Relaxed structures from a DFT study of anatase TiO2 with 2 Bi for Ti and 1 O vacancy in 8 formula units; lowest arrangement found, stress-free

They can include metastable forms, forms that only their symmetry keeps from distorting, and reference structures, such as a clean host or a free molecule. Many lattices were held, and may come from another functional. Learned potentials proposed many of the starting structures, and made any amorphous part.

A crystal, started in the anatase structure (2 Bi, 15 O and 6 Ti atoms), loosely relaxed in PBEsol with the lattice free:
23
Lattice="3.9784 3.8032 0.1605 3.7848 -3.6093 0.3036 -0.5795 0.1814 -10.7399" pbc="T T T"
Bi 6.426 0.323 -10.235
O 2.914 -1.351 -10.002
O 2.372 1.534 -9.454
O 0.092 -0.266 -8.76
O 4.812 0.512 -8.457
Bi 4.318 -1.69 -7.982
Ti 3.87 1.938 -7.827
O 2.267 1.781 -6.811
O 4.85 2.168 -6.258
O 3.653 -1.771 -5.413
Ti 1.858 -1.756 -4.958
Ti 5.319 -1.692 -4.742
O 1.927 0.145 -4.577
O 5.693 0.145 -4.426
O 5.213 2.09 -2.975
O 5.215 -1.625 -2.753
Ti 1.51 0.144 -2.565
Ti 5.412 0.274 -2.365
O 3.312 0.051 -2.118
O 7.17 0.294 -1.896
O 1.426 0.121 -0.669
O 4.999 0.625 -0.512
Ti 3.228 0.048 -0.112

A crystal, started in the anatase structure (2 Bi, 15 O and 6 Ti atoms), loosely relaxed in PBEsol with the lattice free:
23
Lattice="3.6399 3.7779 -0.4051 3.7906 -3.9337 0.6089 -0.2403 1.2719 -10.9331" pbc="T T T"
Ti 3.398 1.158 -10.791
Ti 7.076 1.127 -10.719
O 3.545 3.3 -10.746
O 3.353 -0.594 -10.215
O 3.411 1.688 -8.983
O 6.755 1.311 -8.833
Ti 3.525 3.562 -8.756
Bi 3.595 -0.321 -7.841
O 1.464 0.192 -7.563
O 6.006 -0.367 -6.728
O 4.014 1.486 -6.195
Bi 1.812 1.974 -5.856
O 3.385 -1.541 -5.783
Ti 5.605 1.415 -5.391
O 5.746 -0.001 -4.114
O 1.76 -1.157 -3.578
O 1.825 1.748 -3.251
Ti 1.854 0.13 -2.363
O 3.571 3.934 -2.422
Ti 5.575 -0.423 -2.259
O 3.749 0.027 -1.975
O 1.808 0.051 -0.424
O 5.503 -0.324 -0.303

A crystal, started in the anatase structure (Bi2Ti6O15), loosely relaxed in PBEsol with the lattice free:
{"group": "C2", "cell": {"a": 7.493, "b": 7.7, "c": 10.486, "beta": 94.06}, "sites": [["Bi", "4c", 0.1546, 0.1355, 0.1411], ["O", "2a", 0, 0.6356, 0], ["O", "4c", 0.0926, 0.8676, 0.1974], ["O", "4c", 0.0931, 0.403, 0.1971], ["O", "4c", 0.1078, 0.1346, 0.349], ["O", "4c", 0.1283, 0.6354, 0.3478], ["O", "4c", 0.1319, 0.3956, 0.5762], ["O", "4c", 0.1322, 0.8758, 0.5758], ["O", "4c", 0.1353, 0.1357, 0.9065], ["Ti", "4c", 0.109, 0.8882, 0.3853], ["Ti", "4c", 0.1096, 0.3937, 0.3856], ["Ti", "4c", 0.1438, 0.6354, 0.1542]]}

A crystal, started in the anatase structure (Bi2Ti6O15), relaxed in PBEsol with the lattice free:
{"group": "P-1", "cell": {"a": 5.388, "b": 5.41, "c": 10.417, "alpha": 92.75, "beta": 93.23, "gamma": 92.16}, "sites": [["Bi", "2i", 0.1567, 0.654, 0.6422], ["O", "1f", 0.5, 0, 0.5], ["O", "2i", 0.1039, 0.6066, 0.8504], ["O", "2i", 0.1255, 0.1109, 0.9235], ["O", "2i", 0.1356, 0.6329, 0.4062], ["O", "2i", 0.1683, 0.133, 0.3026], ["O", "2i", 0.3647, 0.3276, 0.6967], ["O", "2i", 0.3727, 0.876, 0.1511], ["O", "2i", 0.3962, 0.3713, 0.0779], ["Ti", "2i", 0.1278, 0.1553, 0.1142], ["Ti", "2i", 0.3544, 0.8555, 0.3452], ["Ti", "2i", 0.3803, 0.3396, 0.8859]]}

A crystal, started in the anatase structure (Bi2Ti6O15), relaxed in r2SCAN+rVV10 with the lattice free:
{"group": "P-1", "cell": {"a": 5.378, "b": 5.398, "c": 10.418, "alpha": 93.0, "beta": 93.58, "gamma": 92.12}, "sites": [["Bi", "2i", 0.1583, 0.6551, 0.6432], ["O", "1f", 0.5, 0, 0.5], ["O", "2i", 0.0999, 0.6018, 0.8502], ["O", "2i", 0.1281, 0.1065, 0.9234], ["O", "2i", 0.1343, 0.6309, 0.4064], ["O", "2i", 0.1699, 0.135, 0.3032], ["O", "2i", 0.3625, 0.3252, 0.6961], ["O", "2i", 0.3698, 0.8734, 0.151], ["O", "2i", 0.3997, 0.3696, 0.0782], ["Ti", "2i", 0.1306, 0.1557, 0.1147], ["Ti", "2i", 0.353, 0.8543, 0.3454], ["Ti", "2i", 0.3781, 0.3391, 0.8855]]}

A crystal, started in the anatase structure (Bi2Ti6O15), relaxed in LDA with the lattice free:
{"group": "P-1", "cell": {"a": 5.319, "b": 5.331, "c": 10.369, "alpha": 92.95, "beta": 93.27, "gamma": 91.71}, "sites": [["Bi", "2i", 0.1603, 0.659, 0.6401], ["O", "1f", 0.5, 0, 0.5], ["O", "2i", 0.1051, 0.6054, 0.8493], ["O", "2i", 0.1263, 0.1085, 0.9237], ["O", "2i", 0.134, 0.632, 0.4076], ["O", "2i", 0.172, 0.1385, 0.3036], ["O", "2i", 0.3601, 0.3256, 0.6958], ["O", "2i", 0.3711, 0.8728, 0.1526], ["O", "2i", 0.3967, 0.3702, 0.0769], ["Ti", "2i", 0.1348, 0.1489, 0.1149], ["Ti", "2i", 0.3541, 0.8544, 0.3452], ["Ti", "2i", 0.37, 0.3479, 0.8852]]}
